Relaxed structures from a DFT study of Zr(NEtMe)4 adsorbed on hydroxylated anatase TiO2(001), with 4.7 terminal OH per nm²

They can include metastable forms and reference structures, such as a clean host or a free molecule. Learned potentials proposed many of the starting structures, and made any amorphous part.

A slab (C12H56N4O156Ti72Zr), relaxed in r2SCAN+rVV10 with the first 126 atoms held:
301
Lattice="16.0162 0 0 0 16.0162 0 0 0 36" pbc="T T F"
H 9.958 5.551 5
H 1.95 13.559 5
H 14.754 0.463 5.51
H 6.746 8.471 5.51
H 10.25 1.409 5.616
H 2.242 9.417 5.616
O 10.219 4.954 5.709
H 6.497 6.484 5.725
O 2.211 12.962 5.709
H 14.505 14.492 5.725
H 12.298 1.502 5.768
O 13.131 2.053 5.821
H 9.249 3.735 5.76
O 5.84 5.739 5.788
O 7.384 7.803 5.818
H 4.29 9.51 5.768
O 5.123 10.061 5.821
H 1.241 11.743 5.76
O 13.848 13.747 5.788
O 15.392 15.811 5.818
O 10.915 0.749 5.883
O 8.667 2.93 5.881
O 2.907 8.757 5.883
O 0.658 10.938 5.881
O 6.492 1.167 6.598
O 1.571 1.506 6.622
O 3.839 3.863 6.621
O 14.852 4.218 6.598
O 1.2 6.479 6.627
O 14.5 9.176 6.598
O 9.579 9.515 6.622
O 11.848 11.871 6.621
O 6.844 12.226 6.598
O 9.208 14.487 6.627
O 12.167 6.858 6.658
O 4.159 14.866 6.658
Ti 13.693 2.987 7.22
Ti 5.073 5.052 7.205
Ti 11.011 5.653 7.233
Ti 5.685 10.995 7.22
Ti 13.081 13.06 7.205
Ti 3.003 13.661 7.233
Ti 0.365 0.361 7.269
Ti 7.715 2.343 7.252
Ti 2.356 7.69 7.28
Ti 8.373 8.369 7.269
Ti 15.723 10.351 7.252
Ti 10.364 15.698 7.28
Ti 5.368 0.027 7.417
Ti 2.706 2.705 7.414
Ti 0.011 5.345 7.405
Ti 13.376 8.035 7.417
Ti 10.714 10.713 7.414
Ti 8.019 13.353 7.405
O 12.133 4.129 7.643
O 9.47 6.822 7.65
O 4.125 12.137 7.643
O 1.462 14.83 7.65
O 6.531 3.824 7.693
O 3.888 6.589 7.657
O 14.539 11.832 7.693
O 11.896 14.597 7.657
O 9.057 1.023 7.778
O 4.028 1.355 7.785
O 14.994 1.624 7.752
O 1.326 3.99 7.78
O 14.694 6.686 7.775
O 1.049 9.031 7.778
O 12.036 9.363 7.785
O 6.986 9.632 7.752
O 9.335 11.998 7.78
O 6.686 14.694 7.775
O 0.06 0.046 9.237
O 10.711 0.019 9.233
O 8.052 2.701 9.218
O 13.377 2.707 9.204
O 5.367 5.364 9.187
O 10.733 5.395 9.197
O 2.703 8.027 9.233
O 8.069 8.054 9.237
O 0.044 10.709 9.218
O 5.369 10.715 9.204
O 2.725 13.403 9.197
O 13.375 13.373 9.187
O 5.392 0.047 9.333
O 2.711 2.708 9.337
O 0.035 5.372 9.328
O 13.4 8.055 9.333
O 10.719 10.716 9.337
O 8.043 13.38 9.328
Ti 6.707 4.029 9.633
Ti 12.032 4.013 9.639
Ti 4.057 6.707 9.639
Ti 9.362 6.693 9.65
Ti 4.024 12.021 9.639
Ti 14.715 12.037 9.633
Ti 1.354 14.701 9.65
Ti 12.065 14.715 9.639
Ti 4.034 1.363 9.728
Ti 9.363 1.35 9.663
Ti 14.718 1.375 9.658
Ti 1.37 4.038 9.727
Ti 14.708 6.693 9.728
Ti 1.355 9.358 9.663
Ti 6.71 9.383 9.658
Ti 12.042 9.371 9.728
Ti 9.378 12.046 9.727
Ti 6.7 14.701 9.728
O 2.705 0.021 10.096
O 8.034 0.018 10.125
O 13.389 0.027 10.058
O 0.03 2.708 10.119
O 5.373 2.7 10.103
O 10.705 2.7 10.059
O 2.707 5.369 10.093
O 8.041 5.367 10.06
O 13.372 5.361 10.093
O 0.026 8.026 10.125
O 5.381 8.035 10.058
O 10.713 8.029 10.096
O 2.697 10.708 10.059
O 8.038 10.716 10.119
O 13.381 10.708 10.103
O 0.033 13.375 10.06
O 5.364 13.369 10.093
O 10.715 13.377 10.093
O 12.041 4.009 11.63
O 9.385 6.69 11.608
O 4.045 12.019 11.626
O 1.369 14.705 11.622
O 9.402 1.345 11.691
O 4.036 1.365 11.689
O 14.696 1.361 11.663
O 1.372 4.021 11.667
O 6.71 4.042 11.684
O 4.038 6.713 11.67
O 14.693 6.707 11.699
O 1.366 9.384 11.692
O 6.688 9.374 11.66
O 12.045 9.373 11.694
O 9.391 12.011 11.655
O 14.731 12.044 11.685
O 6.701 14.705 11.694
O 12.057 14.712 11.67
Ti 2.703 0.017 12.027
Ti 0.023 2.679 12.035
Ti 13.346 5.364 12.032
Ti 10.705 8.021 12.036
Ti 8.031 10.681 12.042
Ti 5.37 13.353 12.031
Ti 13.35 0.022 12.105
Ti 8.055 0.056 12.117
Ti 5.391 2.733 12.121
Ti 10.698 2.708 12.12
Ti 2.71 5.37 12.091
Ti 8.066 5.356 12.084
Ti 5.363 8.018 12.107
Ti 0.04 8.06 12.123
Ti 2.718 10.691 12.099
Ti 13.404 10.722 12.128
Ti 0.045 13.364 12.082
Ti 10.724 13.354 12.08
O 1.368 1.356 12.429
O 14.725 4.042 12.416
O 12.018 6.676 12.435
O 9.36 9.349 12.438
O 6.717 12.041 12.437
O 4.043 14.709 12.424
O 9.366 4.002 12.511
O 4.05 4.055 12.537
O 1.363 6.711 12.522
O 6.717 6.72 12.51
O 1.405 12.071 12.5
O 12.077 12.063 12.54
O 9.375 14.695 12.508
O 14.747 14.755 12.537
O 6.719 1.368 12.564
O 12.08 1.364 12.581
O 4.05 9.377 12.562
O 14.71 9.369 12.583
O 10.343 13.001 13.945
O 0.024 2.685 13.988
O 2.393 5.077 13.983
O 13.32 5.298 13.978
O 8.347 5.687 13.962
O 10.687 8.01 13.984
O 8.061 10.723 13.995
O 5.352 13.351 13.977
O 0.242 13.555 14.021
O 2.673 16.005 13.984
O 5.191 2.554 14.068
O 10.884 2.853 14.07
O 15.947 7.899 14.108
O 5.486 8.113 14.099
O 13.207 10.57 14.092
O 2.867 10.903 14.05
O 7.955 15.902 14.102
O 13.403 0.031 14.156
Ti 1.354 1.34 14.344
Ti 14.698 4.019 14.31
Ti 4.067 14.726 14.339
Ti 12.022 6.684 14.384
Ti 9.372 9.358 14.365
Ti 6.715 12.037 14.36
Ti 9.064 14.368 14.431
Ti 6.417 1.086 14.535
Ti 3.684 3.708 14.509
Ti 9.684 4.371 14.548
Ti 1.037 6.373 14.47
Ti 7.035 7.01 14.471
Ti 4.34 9.672 14.546
Ti 11.689 11.711 14.506
Ti 1.719 12.392 14.466
Ti 14.988 14.998 14.479
Ti 12.308 1.642 14.562
Ti 14.396 9.062 14.564
O 0.139 0.179 15.102
O 2.509 2.477 15.145
O 13.554 2.768 15.069
O 15.823 5.211 15.079
O 13.218 7.83 15.147
O 8.17 8.227 15.142
O 5.559 10.864 15.135
O 7.841 13.246 15.143
O 2.898 13.537 15.13
O 5.218 15.868 15.13
O 10.915 5.568 15.244
O 10.545 10.479 15.173
O 10.307 14.947 15.687
O 8.778 3.739 15.833
O 6.498 5.896 15.845
O 7.14 1.876 15.919
H 7.793 2.673 15.895
O 4.252 4.65 15.906
O 2.075 6.897 15.9
O 12.19 12.769 15.861
O 14.456 13.913 15.896
H 10.987 14.253 15.851
H 5.11 5.164 15.956
H 2.905 8.262 16.028
O 3.537 9.031 15.977
O 15.102 9.81 15.994
H 15.771 10.54 16.023
O 0.868 11.715 15.986
H 13.081 13.224 15.951
H 11.014 0.278 16.064
H 7.159 5.208 16.053
H 2.747 6.232 16.141
H 15.108 13.241 16.146
O 11.538 1.127 16.208
H 1.467 11.446 16.694
H 13.02 4.557 16.761
H 11.476 3.837 17.13
H 9.465 2.124 17.174
H 15.581 3.217 17.334
H 9.307 15.791 17.449
H 15.115 4.916 17.5
C 12.402 4.204 17.594
H 14.652 1.104 17.703
H 15.005 15.394 17.673
H 7.77 0.567 17.823
C 8.811 0.457 18.134
N 9.496 1.77 18.135
C 15.373 4.014 18.053
H 9.506 4.569 18.103
H 12.128 5.075 18.206
H 11.039 14.128 18.218
C 14.534 0.172 18.261
H 7.722 2.85 18.444
N 13.047 3.163 18.365
Zr 11.871 1.504 18.481
H 13.508 13.843 18.468
N 13.13 15.893 18.504
H 0.28 4.222 18.599
C 8.698 2.744 18.93
C 14.27 3.596 19.019
H 8.845 0.032 19.136
C 9.372 4.09 19.073
C 12.968 14.576 19.086
H 15.105 0.264 19.202
C 11.515 14.152 19.201
H 14.641 2.779 19.641
H 10.342 3.993 19.568
H 11.441 13.15 19.625
H 14.051 4.435 19.698
H 8.75 4.745 19.686
H 10.959 14.834 19.849
H 8.526 2.299 19.909
H 13.443 14.54 20.083
N 11.379 1.361 20.501
H 13.492 1.41 20.555
H 9.409 0.766 20.823
C 12.634 1.455 21.233
C 10.292 1.043 21.4
H 12.734 2.385 21.808
H 9.659 3.077 21.824
H 12.75 0.609 21.927
H 10.557 0.149 21.992
C 9.919 2.167 22.367
H 9.066 1.874 22.982
H 10.745 2.403 23.039

A slab (C12H56N4O156Ti72Zr), relaxed in r2SCAN+rVV10 with the first 126 atoms held:
301
Lattice="16.0162 0 0 0 16.0162 0 0 0 36" pbc="T T F"
H 9.958 5.551 5
H 1.95 13.559 5
H 14.754 0.463 5.51
H 6.746 8.471 5.51
H 10.25 1.409 5.616
H 2.242 9.417 5.616
O 10.219 4.954 5.709
H 6.497 6.484 5.725
O 2.211 12.962 5.709
H 14.505 14.492 5.725
H 12.298 1.502 5.768
O 13.131 2.053 5.821
H 9.249 3.735 5.76
O 5.84 5.739 5.788
O 7.384 7.803 5.818
H 4.29 9.51 5.768
O 5.123 10.061 5.821
H 1.241 11.743 5.76
O 13.848 13.747 5.788
O 15.392 15.811 5.818
O 10.915 0.749 5.883
O 8.667 2.93 5.881
O 2.907 8.757 5.883
O 0.658 10.938 5.881
O 6.492 1.167 6.598
O 1.571 1.506 6.622
O 3.839 3.863 6.621
O 14.852 4.218 6.598
O 1.2 6.479 6.627
O 14.5 9.176 6.598
O 9.579 9.515 6.622
O 11.848 11.871 6.621
O 6.844 12.226 6.598
O 9.208 14.487 6.627
O 12.167 6.858 6.658
O 4.159 14.866 6.658
Ti 13.693 2.987 7.22
Ti 5.073 5.052 7.205
Ti 11.011 5.653 7.233
Ti 5.685 10.995 7.22
Ti 13.081 13.06 7.205
Ti 3.003 13.661 7.233
Ti 0.365 0.361 7.269
Ti 7.715 2.343 7.252
Ti 2.356 7.69 7.28
Ti 8.373 8.369 7.269
Ti 15.723 10.351 7.252
Ti 10.364 15.698 7.28
Ti 5.368 0.027 7.417
Ti 2.706 2.705 7.414
Ti 0.011 5.345 7.405
Ti 13.376 8.035 7.417
Ti 10.714 10.713 7.414
Ti 8.019 13.353 7.405
O 12.133 4.129 7.643
O 9.47 6.822 7.65
O 4.125 12.137 7.643
O 1.462 14.83 7.65
O 6.531 3.824 7.693
O 3.888 6.589 7.657
O 14.539 11.832 7.693
O 11.896 14.597 7.657
O 9.057 1.023 7.778
O 4.028 1.355 7.785
O 14.994 1.624 7.752
O 1.326 3.99 7.78
O 14.694 6.686 7.775
O 1.049 9.031 7.778
O 12.036 9.363 7.785
O 6.986 9.632 7.752
O 9.335 11.998 7.78
O 6.686 14.694 7.775
O 0.06 0.046 9.237
O 10.711 0.019 9.233
O 8.052 2.701 9.218
O 13.377 2.707 9.204
O 5.367 5.364 9.187
O 10.733 5.395 9.197
O 2.703 8.027 9.233
O 8.069 8.054 9.237
O 0.044 10.709 9.218
O 5.369 10.715 9.204
O 2.725 13.403 9.197
O 13.375 13.373 9.187
O 5.392 0.047 9.333
O 2.711 2.708 9.337
O 0.035 5.372 9.328
O 13.4 8.055 9.333
O 10.719 10.716 9.337
O 8.043 13.38 9.328
Ti 6.707 4.029 9.633
Ti 12.032 4.013 9.639
Ti 4.057 6.707 9.639
Ti 9.362 6.693 9.65
Ti 4.024 12.021 9.639
Ti 14.715 12.037 9.633
Ti 1.354 14.701 9.65
Ti 12.065 14.715 9.639
Ti 4.034 1.363 9.728
Ti 9.363 1.35 9.663
Ti 14.718 1.375 9.658
Ti 1.37 4.038 9.727
Ti 14.708 6.693 9.728
Ti 1.355 9.358 9.663
Ti 6.71 9.383 9.658
Ti 12.042 9.371 9.728
Ti 9.378 12.046 9.727
Ti 6.7 14.701 9.728
O 2.705 0.021 10.096
O 8.034 0.018 10.125
O 13.389 0.027 10.058
O 0.03 2.708 10.119
O 5.373 2.7 10.103
O 10.705 2.7 10.059
O 2.707 5.369 10.093
O 8.041 5.367 10.06
O 13.372 5.361 10.093
O 0.026 8.026 10.125
O 5.381 8.035 10.058
O 10.713 8.029 10.096
O 2.697 10.708 10.059
O 8.038 10.716 10.119
O 13.381 10.708 10.103
O 0.033 13.375 10.06
O 5.364 13.369 10.093
O 10.715 13.377 10.093
O 12.029 4.035 11.607
O 9.367 6.687 11.644
O 6.715 9.372 11.607
O 4.031 12.019 11.631
O 1.365 14.706 11.621
O 4.037 1.357 11.684
O 9.38 1.375 11.696
O 14.7 1.355 11.653
O 1.359 4.048 11.694
O 6.715 4.025 11.677
O 4.069 6.691 11.674
O 14.718 6.679 11.697
O 1.342 9.395 11.69
O 12.035 9.381 11.687
O 9.369 12.036 11.673
O 14.726 12.042 11.687
O 6.717 14.682 11.696
O 12.057 14.712 11.669
Ti 2.702 0.003 12.022
Ti 0.031 2.691 12.031
Ti 13.357 5.365 12.023
Ti 10.688 8.031 12.031
Ti 8.027 10.698 12.047
Ti 5.376 13.334 12.033
Ti 8.056 0.045 12.125
Ti 13.363 0.022 12.092
Ti 5.374 2.711 12.128
Ti 10.713 2.711 12.087
Ti 8.015 5.348 12.09
Ti 2.713 5.41 12.126
Ti 0.073 8.018 12.14
Ti 5.377 8.059 12.069
Ti 2.7 10.682 12.098
Ti 13.393 10.718 12.13
Ti 0.031 13.365 12.077
Ti 10.717 13.377 12.098
O 1.371 1.355 12.41
O 14.674 3.999 12.406
O 12.044 6.704 12.425
O 9.356 9.356 12.444
O 4.047 14.705 12.414
O 12.053 1.364 12.544
O 9.382 4.06 12.534
O 1.396 6.725 12.548
O 6.724 6.688 12.521
O 4.006 9.341 12.491
O 6.671 11.987 12.454
O 1.398 12.081 12.504
O 12.062 12.059 12.549
O 9.381 14.712 12.537
O 14.736 14.748 12.524
O 6.716 1.352 12.57
O 4.033 4.039 12.558
O 14.708 9.352 12.581
O 5.794 8.423 13.911
O 5.166 2.494 14.049
O 0.004 2.663 13.973
O 10.99 2.999 13.984
O 13.331 5.321 13.981
O 10.726 8.043 13.975
O 8.014 10.669 14.012
O 10.391 13.067 13.991
O 5.348 13.349 13.974
O 0.23 13.571 14.012
O 2.674 16.005 13.977
O 13.449 0.087 14.12
O 2.536 5.23 14.093
O 8.112 5.442 14.134
O 15.916 7.844 14.113
O 13.192 10.545 14.08
O 2.815 10.863 14.074
O 7.935 15.89 14.117
Ti 1.357 1.339 14.317
Ti 14.664 3.988 14.304
Ti 12.047 6.716 14.348
Ti 4.063 14.71 14.327
Ti 9.359 9.355 14.372
Ti 6.663 11.988 14.406
Ti 6.4 1.059 14.549
Ti 12.313 1.666 14.513
Ti 3.711 3.703 14.522
Ti 9.691 4.367 14.489
Ti 7.007 7.041 14.464
Ti 14.412 9.062 14.522
Ti 4.36 9.65 14.491
Ti 11.689 11.71 14.52
Ti 1.705 12.385 14.457
Ti 9.025 14.349 14.492
Ti 15.001 15.019 14.477
Ti 1.061 6.376 14.645
O 0.164 0.188 15.109
O 2.486 2.507 15.12
O 13.562 2.806 15.148
O 15.846 5.128 15.098
O 10.844 5.579 15.131
O 2.887 13.521 15.118
O 5.197 15.847 15.136
O 13.227 7.836 15.159
O 8.261 8.131 15.164
O 10.522 10.491 15.174
O 7.821 13.2 15.154
O 5.515 10.922 15.261
O 3.759 8.553 15.611
O 5.789 6.571 15.762
H 5.034 7.212 15.791
O 11.341 1.121 15.903
O 9.187 3.307 15.908
O 15.175 9.859 15.905
O 12.255 12.653 15.921
O 14.446 13.998 15.925
O 10.093 14.902 15.899
H 10.818 0.266 15.967
O 7.07 1.829 15.976
H 7.823 2.476 16.038
O 4.426 4.401 15.988
H 5.036 5.192 15.968
H 15.794 10.634 15.966
O 0.79 11.848 16.018
H 13.088 13.204 15.976
H 9.843 2.615 16.118
H 10.763 14.236 16.141
H 15.107 13.332 16.177
O 1.552 6.793 16.306
H 1.359 11.761 16.791
H 0.297 4.523 16.92
H 3.009 8.563 17.109
H 13.828 4.075 17.212
H 2.485 3.668 17.433
H 15.31 8.237 17.462
H 1.215 2.454 17.657
H 14.256 5.7 17.763
N 0.58 4.469 17.903
H 1.26 9.894 17.91
H 2.85 10.69 17.942
C 1.603 3.412 18.018
C 14.125 4.666 18.08
N 2.866 8.598 18.142
H 4.262 4.878 18.196
H 4.746 7.671 18.246
Zr 1.522 6.652 18.309
H 13.904 10.012 18.319
H 13.991 7.566 18.41
H 4.801 9.433 18.394
C 2.234 9.904 18.41
C 14.928 8.137 18.483
C 15.394 4.117 18.7
C 4.24 8.535 18.674
H 15.325 3.025 18.775
H 13.3 4.63 18.792
C 14.587 9.524 19.014
H 1.89 3.312 19.064
H 15.474 10.151 19.11
C 4.144 5.069 19.263
N 15.899 7.381 19.278
N 2.93 5.817 19.523
H 5.025 5.626 19.611
H 15.538 4.496 19.716
H 4.152 4.096 19.768
H 4.237 8.434 19.758
C 2.067 10.202 19.888
H 14.099 9.473 19.989
H 1.536 11.145 20.023
H 1.485 9.416 20.374
H 3.03 10.292 20.391
H 14.4 6.734 20.603
C 15.428 7.124 20.625
C 2.802 6.236 20.912
H 2.039 7.026 20.982
H 0.031 6.381 21.129
H 3.739 6.711 21.239
H 15.421 8.027 21.248
H 1.508 4.63 21.584
H 3.222 4.343 21.887
C 2.445 5.108 21.876
H 2.336 5.487 22.894

A slab (H24O156Ti72), relaxed in r2SCAN+rVV10 with the first 126 atoms held:
252
Lattice="16.0162 0 0 0 16.0162 0 0 0 29" pbc="T T F"
H 9.958 5.551 5
H 1.95 13.559 5
H 14.754 0.463 5.51
H 6.746 8.471 5.51
H 10.25 1.409 5.616
H 2.242 9.417 5.616
O 10.219 4.954 5.709
H 6.497 6.484 5.725
O 2.211 12.962 5.709
H 14.505 14.492 5.725
H 12.298 1.502 5.768
O 13.131 2.053 5.821
H 9.249 3.735 5.76
O 5.84 5.739 5.788
O 7.384 7.803 5.818
H 4.29 9.51 5.768
O 5.123 10.061 5.821
H 1.241 11.743 5.76
O 13.848 13.747 5.788
O 15.392 15.811 5.818
O 10.915 0.749 5.883
O 8.667 2.93 5.881
O 2.907 8.757 5.883
O 0.658 10.938 5.881
O 6.492 1.167 6.598
O 1.571 1.506 6.622
O 3.839 3.863 6.621
O 14.852 4.218 6.598
O 1.2 6.479 6.627
O 14.5 9.176 6.598
O 9.579 9.515 6.622
O 11.848 11.871 6.621
O 6.844 12.226 6.598
O 9.208 14.487 6.627
O 12.167 6.858 6.658
O 4.159 14.866 6.658
Ti 13.693 2.987 7.22
Ti 5.073 5.052 7.205
Ti 11.011 5.653 7.233
Ti 5.685 10.995 7.22
Ti 13.081 13.06 7.205
Ti 3.003 13.661 7.233
Ti 0.365 0.361 7.269
Ti 7.715 2.343 7.252
Ti 2.356 7.69 7.28
Ti 8.373 8.369 7.269
Ti 15.723 10.351 7.252
Ti 10.364 15.698 7.28
Ti 5.368 0.027 7.417
Ti 2.706 2.705 7.414
Ti 0.011 5.345 7.405
Ti 13.376 8.035 7.417
Ti 10.714 10.713 7.414
Ti 8.019 13.353 7.405
O 12.133 4.129 7.643
O 9.47 6.822 7.65
O 4.125 12.137 7.643
O 1.462 14.83 7.65
O 6.531 3.824 7.693
O 3.888 6.589 7.657
O 14.539 11.832 7.693
O 11.896 14.597 7.657
O 9.057 1.023 7.778
O 4.028 1.355 7.785
O 14.994 1.624 7.752
O 1.326 3.99 7.78
O 14.694 6.686 7.775
O 1.049 9.031 7.778
O 12.036 9.363 7.785
O 6.986 9.632 7.752
O 9.335 11.998 7.78
O 6.686 14.694 7.775
O 0.06 0.046 9.237
O 10.711 0.019 9.233
O 8.052 2.701 9.218
O 13.377 2.707 9.204
O 5.367 5.364 9.187
O 10.733 5.395 9.197
O 2.703 8.027 9.233
O 8.069 8.054 9.237
O 0.044 10.709 9.218
O 5.369 10.715 9.204
O 2.725 13.403 9.197
O 13.375 13.373 9.187
O 5.392 0.047 9.333
O 2.711 2.708 9.337
O 0.035 5.372 9.328
O 13.4 8.055 9.333
O 10.719 10.716 9.337
O 8.043 13.38 9.328
Ti 6.707 4.029 9.633
Ti 12.032 4.013 9.639
Ti 4.057 6.707 9.639
Ti 9.362 6.693 9.65
Ti 4.024 12.021 9.639
Ti 14.715 12.037 9.633
Ti 1.354 14.701 9.65
Ti 12.065 14.715 9.639
Ti 4.034 1.363 9.728
Ti 9.363 1.35 9.663
Ti 14.718 1.375 9.658
Ti 1.37 4.038 9.727
Ti 14.708 6.693 9.728
Ti 1.355 9.358 9.663
Ti 6.71 9.383 9.658
Ti 12.042 9.371 9.728
Ti 9.378 12.046 9.727
Ti 6.7 14.701 9.728
O 2.705 0.021 10.096
O 8.034 0.018 10.125
O 13.389 0.027 10.058
O 0.03 2.708 10.119
O 5.373 2.7 10.103
O 10.705 2.7 10.059
O 2.707 5.369 10.093
O 8.041 5.367 10.06
O 13.372 5.361 10.093
O 0.026 8.026 10.125
O 5.381 8.035 10.058
O 10.713 8.029 10.096
O 2.697 10.708 10.059
O 8.038 10.716 10.119
O 13.381 10.708 10.103
O 0.033 13.375 10.06
O 5.364 13.369 10.093
O 10.715 13.377 10.093
O 14.713 1.365 11.633
O 12.04 4.011 11.633
O 9.377 6.691 11.626
O 4.035 12.031 11.61
O 1.359 14.695 11.64
O 4.038 1.366 11.693
O 9.371 1.37 11.693
O 1.371 4.024 11.67
O 6.718 4.043 11.681
O 4.057 6.697 11.67
O 14.716 6.687 11.695
O 1.374 9.382 11.694
O 6.689 9.371 11.655
O 12.042 9.368 11.682
O 14.717 12.042 11.678
O 9.378 12.05 11.696
O 6.686 14.698 11.674
O 12.066 14.715 11.674
Ti 2.69 0.013 12.03
Ti 0.029 2.687 12.04
Ti 13.371 5.343 12.028
Ti 10.7 8.023 12.028
Ti 8.031 10.701 12.041
Ti 5.355 13.359 12.031
Ti 8.038 0.032 12.11
Ti 13.392 0.036 12.092
Ti 5.388 2.723 12.126
Ti 10.707 2.678 12.103
Ti 2.712 5.37 12.098
Ti 8.042 5.36 12.089
Ti 5.357 8.03 12.1
Ti 0.049 8.058 12.123
Ti 2.711 10.713 12.089
Ti 13.386 10.713 12.128
Ti 0.014 13.352 12.089
Ti 10.742 13.395 12.116
O 1.365 1.36 12.429
O 14.71 4.017 12.434
O 12.053 6.705 12.418
O 9.38 9.37 12.423
O 6.692 12.032 12.435
O 4.032 14.699 12.427
O 12.049 1.368 12.539
O 9.413 4.058 12.524
O 1.379 6.707 12.529
O 6.742 6.74 12.526
O 4.047 9.367 12.542
O 1.376 12.067 12.527
O 9.377 14.714 12.529
O 14.749 14.717 12.528
O 6.71 1.381 12.56
O 4.059 4.048 12.556
O 14.729 9.368 12.563
O 12.045 12.055 12.559
O 2.683 0.006 13.967
O 13.648 0.273 13.996
O 0.006 2.665 13.999
O 2.387 5.062 13.986
O 13.336 5.322 13.97
O 8.217 5.527 14.03
O 10.676 7.992 13.982
O 13.158 10.484 14.037
O 8.005 10.665 13.981
O 2.975 10.995 13.983
O 5.331 13.336 13.991
O 7.743 15.74 14.005
O 5.236 2.571 14.108
O 10.803 2.8 14.096
O 15.944 7.883 14.106
O 5.447 8.096 14.114
O 10.564 13.272 14.098
O 0.095 13.431 14.129
Ti 12.049 6.696 14.332
Ti 9.363 9.358 14.341
Ti 1.363 1.349 14.352
Ti 14.69 4.003 14.355
Ti 6.675 12.009 14.355
Ti 4.026 14.701 14.351
Ti 6.379 1.035 14.519
Ti 12.356 1.647 14.521
Ti 3.696 3.712 14.525
Ti 9.687 4.346 14.491
Ti 1.029 6.352 14.483
Ti 6.992 7.004 14.49
Ti 14.399 9.06 14.545
Ti 4.315 9.676 14.523
Ti 11.728 11.716 14.545
Ti 1.677 12.351 14.496
Ti 9.028 14.365 14.48
Ti 15.027 15.009 14.497
O 0.22 0.144 15.125
O 2.529 2.478 15.148
O 15.828 5.196 15.123
O 10.876 5.486 15.113
O 13.204 7.816 15.125
O 8.176 8.176 15.107
O 10.493 10.519 15.127
O 7.865 13.155 15.118
O 2.82 13.567 15.13
O 5.156 15.872 15.143
O 13.514 2.871 15.159
O 5.548 10.826 15.156
O 11.77 0.731 15.924
O 7.316 1.627 15.911
O 4.23 4.668 15.924
O 6.409 6.013 15.944
O 2.082 6.895 15.895
O 3.347 9.125 15.906
O 1.166 11.299 15.911
O 14 14.478 15.927
O 9.586 15.403 15.902
H 10.948 0.161 15.977
H 7.856 2.456 16.005
O 8.809 3.75 16.039
H 5.06 5.223 15.995
H 2.818 8.277 15.977
O 15.068 9.829 15.963
H 15.822 10.472 16.047
O 12.492 12.384 15.968
H 13.149 13.127 16.049
H 8.916 0.036 16.178
H 2.741 6.229 16.163
H 1.831 10.633 16.172
H 13.354 15.144 16.221
H 7.06 5.371 16.266
H 9.349 3.701 16.837

The free adsorbate (C12H32N4Zr), relaxed in r2SCAN+rVV10:
49
C12H32N4Zr
Zr 0.126 0.037 -0.259
C 1.373 3.873 1.15
C 0.146 3.025 0.823
N 0.345 2.088 -0.265
C 0.489 2.723 -1.559
H 2.222 3.233 1.4
H 1.662 4.503 0.307
H 1.172 4.529 1.999
H -0.7 3.695 0.589
H -0.146 2.461 1.714
H 0.452 1.974 -2.359
H -0.327 3.439 -1.752
H 1.437 3.267 -1.674
C -1.454 -2.573 2.711
C -1.672 -1.163 2.164
N -0.489 -0.535 1.615
C 0.529 -0.217 2.598
H -0.728 -2.583 3.525
H -1.093 -3.238 1.925
H -2.39 -2.978 3.099
H -2.428 -1.208 1.374
H -2.09 -0.531 2.966
H 0.144 0.445 3.388
H 1.368 0.314 2.123
H 0.962 -1.102 3.084
C -2.905 1.124 -0.778
C -2.645 -0.023 -1.741
N -1.306 -0.571 -1.629
C -1.092 -1.608 -2.62
H -2.261 1.978 -0.995
H -2.728 0.826 0.26
H -3.943 1.454 -0.851
H -3.386 -0.821 -1.567
H -2.823 0.327 -2.772
H -0.078 -2.007 -2.551
H -1.229 -1.226 -3.643
H -1.798 -2.444 -2.493
C 1.364 -3.06 0.093
C 2.349 -2.211 -0.69
N 1.91 -0.841 -0.86
C 2.911 -0.068 -1.568
H 1.709 -4.094 0.148
H 0.377 -3.066 -0.38
H 1.244 -2.686 1.11
H 2.518 -2.667 -1.681
H 3.329 -2.235 -0.184
H 3.115 -0.485 -2.566
H 3.869 -0.046 -1.026
H 2.59 0.968 -1.699
